Zr2Ti2Ru (R-3m)

Zr2Ti2Ru was modelled from Ti4Ru (R-3m; itself a constructed crystal) by replacing 50% of the Ti by Nb in an ordered pattern, then replacing Nb by Zr.

How was it computed?
The geometry is from r2SCAN (our DFT code, 500 eV cutoff) under symmetry constraints. Values from the hybrid HSE06 (our DFT code), PBEsol (our DFT code) and the machine-learned potential MACE-MPA-0 follow a separate relaxation.

Computing times, on virtual CPUs of a shared AMD EPYC server
Method | k-points | One run
r2SCAN (our DFT code) | 10×10×10 | 51 s on 1 CPU
PBEsol (our DFT code) | 10×10×10 | 32 s on 1 CPU
SCAN+rVV10 (VASP) | 10×10×10 | not given
r2SCAN+rVV10 (our DFT code) | 10×10×10 | 33 s on 1 CPU
HSE06 (our DFT code) | 8×8×8 | 35 s on 6 CPUs
MACE-MPA-0 | n/a | under 1 s on 1 CPU
One run is the wall time to compute the 5-atom cell from scratch, at fixed geometry with those k-points, plus any analysis of its bands, orbitals and charges, which differs between methods.

HSE06 tends to make a metal's bands too wide and its moments too large, so a GGA is often nearer to measurement. The density of states is a broadened average over interpolated bands, and can be 20% or more from the value at the Fermi level itself.

Where are the atoms?
data_Zr2Ti2Ru
_symmetry_space_group_name_H-M 'R-3m'
_symmetry_Int_Tables_number 166
_cell_length_a 4.674
_cell_length_b 4.674
_cell_length_c 14.642
_cell_angle_alpha 90
_cell_angle_beta 90
_cell_angle_gamma 120
loop_
_atom_site_label
_atom_site_fract_x
_atom_site_fract_y
_atom_site_fract_z
Ti1 0 0 0.1756
Zr1 0 0 0.397
Ru1 0 0 0

What does the calculation predict?
Property | r2SCAN | HSE06 | PBEsol | MACE-MPA-0
Formation energy (eV/atom) | −0.346 | −0.403 | −0.306 | −0.282
Volume per atom (Å³) | 18.47 | 18.38 | 17.85 | 18.34
Bulk modulus (GPa) | n/a | n/a | 134 | 130
Density of states at E_F (states/eV per atom) | 0.67 | 0.39 | 0.82 | n/a
Shear modulus (GPa) | n/a | n/a | 61 | 40
Debye temperature from elasticity (K) | n/a | n/a | 375 | 305
Highest phonon at Γ (cm⁻¹) | 245 | 264 | 236 | 189

It has no band gap in r2SCAN, and the states at the Fermi level are mainly Ti d and Zr d. It has none in HSE06 either.

What is known of its stability?
At 0 K, r2SCAN finds no imaginary vibration at the zone centre.